Relaxed structures from a DFT study of interstitial F next to interstitial F in SiC (P63mc); 4H polytype

They can include metastable forms, forms that only their symmetry keeps from distorting, and reference structures, such as a clean host or a free molecule. Many lattices were held, and may come from another functional. Learned potentials proposed many of the starting structures, and made any amorphous part.

A supercell with the defect (48 C, 2 F and 48 Si atoms), relaxed in r2SCAN:
98
Lattice="9.2337 5.3311 0 -9.2337 5.3311 0 0 5.3311 10.0772" pbc="T T T"
Si -1.547 2.645 0.002
Si -3.07 5.333 0.006
Si 6.157 5.335 0.002
Si 1.548 8.005 0
Si -0.018 10.656 0.02
C 2.062 2.916 1.65
F 1.013 1.759 1.824
C -1.712 2.614 1.862
C -3.088 5.313 1.892
C 6.126 5.317 1.895
C -6.17 5.35 1.893
C -0.009 5.4 1.856
C 3.097 5.359 1.877
C -4.492 8.014 1.874
C -1.545 7.956 1.886
C 1.533 8.012 1.891
C 4.559 8.009 1.882
C -0.132 10.535 1.926
Si -4.629 4.44 2.517
Si -1.536 4.417 2.52
Si 4.615 4.448 2.523
Si 1.532 4.5 2.533
Si -5.959 7.122 2.499
Si -3.034 7.073 2.522
Si -0.002 7.127 2.513
Si 3.055 7.122 2.519
Si 6.043 7.089 2.511
Si -1.617 9.684 2.539
Si 1.499 9.776 2.538
Si 8.836 6.934 2.697
F 0.176 3.347 2.97
C -1.559 4.436 4.432
C 1.583 4.475 4.447
C -6.16 7.117 4.377
C -3.085 7.092 4.418
C -0.006 7.107 4.416
C 3.072 7.111 4.416
C 6.129 7.093 4.411
C -1.571 9.734 4.436
C -4.621 9.771 4.417
C 1.526 9.766 4.43
C 4.608 9.77 4.409
C -0.07 12.332 4.523
Si -3.088 5.324 5.045
Si 0.003 5.329 5.041
Si -7.711 7.992 5.025
Si -4.619 8.001 5.036
Si 1.533 7.989 5.043
Si 4.609 7.996 5.03
Si -3.091 10.652 5.048
Si 3.07 10.67 5.015
Si 3.093 5.344 5.061
Si -1.551 7.972 5.055
Si 7.655 7.987 5.081
Si -0.028 10.589 5.101
C 0.002 5.33 6.93
C -4.616 8.003 6.921
C -1.538 7.987 6.943
C 1.549 7.999 6.936
C 4.634 7.995 6.907
C -6.143 10.669 6.941
C -3.079 10.663 6.931
C 3.083 10.686 6.894
C 6.153 10.663 6.93
C -1.546 13.326 6.949
C 1.539 13.323 6.915
C -0.003 10.633 6.97
Si 3.116 8.913 7.497
Si 4.621 11.562 7.55
Si -1.539 6.211 7.562
Si 1.544 6.214 7.559
Si -6.156 8.89 7.553
Si -3.078 8.889 7.559
Si 0 8.87 7.584
Si 6.16 8.893 7.56
Si -1.543 11.546 7.569
Si 1.542 11.549 7.552
Si -4.611 11.558 7.563
Si 0.003 14.216 7.557
C -6.153 8.899 9.447
C -3.07 8.895 9.449
C 6.186 8.898 9.445
C 3.18 8.952 9.353
C 1.553 11.562 9.443
C 4.634 11.577 9.444
C -1.538 6.213 9.451
C 1.546 6.239 9.457
C 0.023 8.88 9.49
C -4.607 11.564 9.457
C -1.538 11.553 9.452
C 0.012 14.219 9.451
Si 1.672 8.071 9.909
Si -4.616 8.013 10.07
Si 4.667 8.014 10.056
Si -6.151 10.676 10.075
Si 0.01 10.683 10.075
Si 3.104 10.696 10.06
Si -1.525 13.325 10.076

A supercell with the defect (48 C, 2 F and 48 Si atoms), relaxed in HSE06:
98
Lattice="9.2337 5.3311 0 -9.2337 5.3311 0 0 5.3311 10.0772" pbc="T T T"
Si -1.548 2.646 0
Si -3.07 5.334 0.006
Si 6.157 5.335 0.001
Si 1.548 8.006 0
Si -0.017 10.658 0.02
C 2.046 2.896 1.652
F 1.016 1.776 1.826
C -1.713 2.616 1.862
C -6.169 5.349 1.893
C -3.088 5.313 1.892
C 6.126 5.317 1.895
C -0.009 5.397 1.856
C 3.094 5.357 1.878
C -4.491 8.015 1.874
C -1.543 7.956 1.886
C 1.533 8.013 1.891
C 4.558 8.009 1.882
C -0.13 10.542 1.927
Si -4.629 4.439 2.517
Si -1.535 4.417 2.521
Si 4.614 4.447 2.523
Si 1.532 4.496 2.532
Si -5.956 7.12 2.499
Si -3.032 7.073 2.522
Si -0.001 7.126 2.513
Si 3.055 7.12 2.519
Si 6.042 7.089 2.511
Si -1.616 9.685 2.538
Si 1.499 9.778 2.538
Si 8.834 6.935 2.7
F 0.171 3.348 2.98
C -1.56 4.437 4.432
C 1.584 4.473 4.447
C -6.159 7.116 4.378
C -3.085 7.093 4.418
C -0.006 7.107 4.416
C 3.072 7.111 4.416
C 6.131 7.093 4.411
C -1.57 9.734 4.436
C -4.62 9.771 4.417
C 1.527 9.765 4.43
C 4.608 9.77 4.41
C -0.07 12.332 4.525
Si -3.088 5.324 5.044
Si 0.003 5.328 5.039
Si -7.711 7.992 5.026
Si -4.619 8.001 5.036
Si 1.534 7.989 5.043
Si 4.609 7.995 5.029
Si -3.09 10.652 5.047
Si 3.07 10.67 5.015
Si 3.094 5.344 5.06
Si -1.551 7.971 5.054
Si 7.655 7.988 5.081
Si -0.028 10.588 5.101
C 0.002 5.33 6.929
C -4.616 8.003 6.922
C -1.538 7.987 6.942
C 1.549 7.999 6.937
C 4.634 7.995 6.906
C -6.143 10.669 6.941
C -3.078 10.663 6.931
C 3.083 10.686 6.894
C 6.153 10.663 6.93
C 1.539 13.323 6.916
C -0.003 10.634 6.971
C -1.545 13.326 6.95
Si 3.116 8.914 7.495
Si -1.539 6.211 7.561
Si 1.544 6.214 7.558
Si -6.156 8.89 7.553
Si -3.078 8.889 7.559
Si -0.001 8.87 7.584
Si 6.159 8.893 7.56
Si -1.543 11.546 7.569
Si 1.542 11.55 7.552
Si -4.611 11.559 7.563
Si 4.621 11.562 7.55
Si 0.003 14.216 7.557
C -6.153 8.899 9.447
C -3.07 8.895 9.448
C 6.186 8.898 9.445
C 3.181 8.953 9.352
C 1.553 11.562 9.443
C 4.633 11.577 9.444
C -1.538 6.214 9.451
C 1.546 6.239 9.456
C 0.022 8.88 9.488
C -4.607 11.565 9.457
C -1.537 11.554 9.452
C 0.013 14.221 9.451
Si 1.673 8.071 9.902
Si -4.615 8.013 10.07
Si 4.666 8.014 10.056
Si -6.151 10.675 10.074
Si 0.01 10.682 10.074
Si 3.103 10.695 10.062
Si -1.524 13.326 10.075

A supercell with the defect (48 C, 2 F and 48 Si atoms), relaxed in PBEsol:
98
Lattice="9.2337 5.3311 0 -9.2337 5.3311 0 0 5.3311 10.0772" pbc="T T T"
Si -1.546 2.646 0
Si -3.07 5.334 0.006
Si 6.159 5.336 0.002
Si 1.549 8.005 0
Si -0.014 10.657 0.018
C 2.057 2.911 1.65
F 1.014 1.757 1.812
C -1.717 2.617 1.86
C -6.172 5.35 1.894
C -3.088 5.311 1.893
C 6.127 5.319 1.895
C -0.009 5.397 1.858
C 3.098 5.359 1.876
C -4.488 8.017 1.873
C -1.544 7.955 1.885
C 1.533 8.013 1.891
C 4.555 8.011 1.881
C -0.129 10.534 1.924
Si -4.63 4.441 2.518
Si -1.535 4.417 2.52
Si 4.614 4.447 2.523
Si 1.536 4.502 2.531
Si -5.958 7.121 2.501
Si -3.033 7.07 2.523
Si -0.001 7.128 2.515
Si 3.054 7.122 2.52
Si 6.037 7.089 2.512
Si -1.621 9.682 2.54
Si 1.5 9.778 2.538
Si 8.82 6.923 2.705
F 0.169 3.343 2.983
C -1.56 4.437 4.432
C 1.584 4.475 4.446
C -6.161 7.118 4.378
C -3.087 7.093 4.418
C -0.006 7.107 4.416
C 3.072 7.111 4.416
C 6.131 7.093 4.409
C -1.57 9.734 4.436
C -4.621 9.771 4.416
C 1.527 9.765 4.43
C 4.608 9.77 4.409
C -0.069 12.33 4.53
Si -3.089 5.324 5.045
Si 0.003 5.328 5.039
Si -7.713 7.992 5.023
Si -4.621 8.001 5.036
Si 1.534 7.989 5.044
Si 4.609 7.996 5.029
Si -3.09 10.653 5.048
Si 3.07 10.671 5.014
Si 3.095 5.345 5.062
Si -1.551 7.97 5.055
Si 7.654 7.989 5.082
Si -0.027 10.584 5.105
C 0.002 5.33 6.928
C -4.616 8.003 6.921
C -1.538 7.987 6.943
C 1.55 7.999 6.938
C 4.635 7.994 6.905
C -6.142 10.669 6.942
C -3.078 10.664 6.931
C 3.083 10.688 6.892
C 6.152 10.663 6.93
C 1.539 13.323 6.914
C -0.003 10.632 6.974
C -1.545 13.326 6.951
Si 3.117 8.914 7.492
Si -1.539 6.211 7.561
Si 1.544 6.213 7.558
Si -6.156 8.889 7.552
Si -3.078 8.889 7.558
Si -0.001 8.868 7.586
Si 6.159 8.893 7.561
Si -1.543 11.546 7.569
Si 1.542 11.55 7.552
Si -4.611 11.559 7.564
Si 4.621 11.563 7.55
Si 0.003 14.216 7.556
C 3.186 8.956 9.35
C -6.153 8.9 9.447
C -3.069 8.896 9.448
C 6.187 8.899 9.446
C 1.553 11.561 9.443
C 4.635 11.579 9.444
C -1.537 6.213 9.451
C 1.546 6.239 9.456
C 0.022 8.88 9.491
C -4.607 11.565 9.458
C -1.537 11.554 9.452
C 0.014 14.22 9.45
Si 1.673 8.073 9.902
Si -4.614 8.015 10.07
Si 4.666 8.015 10.057
Si -6.151 10.676 10.074
Si 0.01 10.682 10.074
Si 3.105 10.696 10.06
Si -1.523 13.326 10.075

A supercell with the defect (48 C, 2 F and 48 Si atoms), relaxed in RPBE:
98
Lattice="9.2337 5.3311 0 -9.2337 5.3311 0 0 5.3311 10.0772" pbc="T T T"
Si -1.547 2.645 -0.001
Si -3.07 5.334 0.006
Si 6.159 5.336 0.001
Si 1.549 8.004 -0.001
Si -0.015 10.654 0.017
C 2.069 2.927 1.648
F 1.013 1.749 1.813
C -1.718 2.616 1.858
C -6.171 5.349 1.894
C -3.088 5.311 1.892
C 6.127 5.318 1.895
C -0.009 5.401 1.856
C 3.101 5.362 1.876
C -4.487 8.016 1.873
C -1.545 7.953 1.885
C 1.534 8.012 1.891
C 4.556 8.012 1.881
C -0.132 10.525 1.923
Si -4.63 4.441 2.518
Si -1.535 4.417 2.52
Si 4.615 4.447 2.524
Si 1.539 4.511 2.533
Si -5.959 7.122 2.5
Si -3.033 7.069 2.524
Si -0.001 7.129 2.515
Si 3.055 7.124 2.521
Si 6.037 7.089 2.512
Si -1.623 9.679 2.541
Si 1.5 9.775 2.538
Si 8.817 6.915 2.704
F 0.169 3.347 2.983
C -1.561 4.438 4.433
C 1.586 4.478 4.449
C -6.162 7.118 4.377
C -3.087 7.093 4.418
C -0.006 7.108 4.416
C 3.072 7.112 4.416
C 6.131 7.093 4.409
C -1.572 9.733 4.436
C -4.621 9.771 4.416
C 1.527 9.765 4.429
C 4.608 9.771 4.409
C -0.07 12.328 4.531
Si -3.09 5.324 5.046
Si 0.002 5.33 5.04
Si -7.713 7.993 5.024
Si -4.621 8.001 5.036
Si 1.533 7.989 5.044
Si 4.609 7.997 5.029
Si -3.091 10.653 5.048
Si 3.069 10.672 5.013
Si 3.096 5.347 5.063
Si -1.552 7.97 5.055
Si 7.654 7.989 5.082
Si -0.028 10.583 5.105
C 0.003 5.33 6.929
C -4.616 8.003 6.921
C -1.538 7.986 6.943
C 1.55 7.999 6.938
C 4.635 7.995 6.905
C -6.142 10.67 6.943
C -3.078 10.664 6.931
C 3.083 10.688 6.892
C 6.152 10.664 6.93
C 1.539 13.323 6.914
C -0.003 10.632 6.975
C -1.546 13.326 6.951
Si 3.116 8.914 7.492
Si -1.539 6.211 7.562
Si 1.545 6.213 7.558
Si -6.156 8.89 7.552
Si -3.078 8.889 7.558
Si -0.001 8.868 7.588
Si 6.159 8.893 7.561
Si -1.543 11.546 7.569
Si 1.542 11.55 7.552
Si -4.61 11.559 7.564
Si 4.621 11.563 7.55
Si 0.003 14.216 7.556
C 3.186 8.956 9.349
C -6.153 8.899 9.447
C -3.069 8.896 9.447
C 6.187 8.899 9.445
C 1.554 11.561 9.443
C 4.636 11.579 9.443
C 0.014 14.218 9.449
C -1.536 6.213 9.451
C 1.546 6.238 9.455
C 0.021 8.879 9.491
C -4.607 11.565 9.458
C -1.537 11.553 9.451
Si 1.673 8.072 9.903
Si -4.614 8.015 10.07
Si 4.667 8.014 10.056
Si -6.151 10.675 10.074
Si 0.01 10.682 10.073
Si 3.105 10.696 10.059
Si -1.524 13.325 10.074
